Relaxed point defects in CaAl3 (R-3m)

Each is one defect in a periodic cell, named by the atoms that it adds and removes. Nearby atoms may have rearranged, and its site needn't be the most stable one. Unless it was free, the lattice is the bulk crystal's, which may come from another functional.

One interstitial N atom (Al36Ca12N), relaxed in r2SCAN with the lattice free:
49
Lattice="5.6096 3.2522 -8.8943 0 6.5424 8.9086 5.6095 -3.2522 8.8943" pbc="T T T"
Ca 5.592 3.26 -5.106
Al 2.796 1.619 -4.429
Al 6.986 2.467 -2.259
Al 4.227 2.448 -2.162
Al 5.599 4.856 -2.173
Al 2.796 1.525 -0.04
Al 8.405 1.881 -0.038
Ca 2.796 4.754 -0.005
Al 5.515 6.546 -0.032
Al 5.686 3.244 0.05
Al 8.405 0.007 2.052
Al 2.796 0.048 2.219
Al 7.035 2.45 2.248
Al 9.775 2.45 2.248
Al 1.423 2.453 2.168
Al 4.169 2.453 2.168
Al 5.602 4.934 2.191
Al 6.974 7.342 2.18
Al 4.215 7.322 2.277
Ca 5.609 0.007 3.789
Ca 2.796 4.886 3.835
Ca 8.405 4.924 3.824
Al 8.405 8.171 4.447
Al 5.607 3.269 4.456
Al 11.203 3.269 4.456
Ca 8.405 1.613 5.088
Ca 2.796 1.652 5.078
Ca 5.609 6.53 5.124
Al 4.215 -0.785 6.635
Al 6.974 -0.804 6.732
Al 5.602 1.604 6.721
Al 1.423 4.085 6.744
Al 4.169 4.085 6.744
Al 7.035 4.088 6.665
Al 9.775 4.088 6.665
Al 2.796 6.49 6.693
Al 8.405 6.53 6.861
Al 5.515 -0.009 8.945
Ca 2.796 1.783 8.918
Al 5.686 3.294 8.862
Ca 5.756 6.54 8.911
N 8.405 6.54 8.911
Ca 11.054 6.54 8.911
Al 8.405 4.656 8.95
Al 2.796 5.013 8.952
Al 5.599 1.681 11.086
Al 4.227 4.09 11.075
Al 6.986 4.07 11.171
Ca 5.592 3.278 14.018
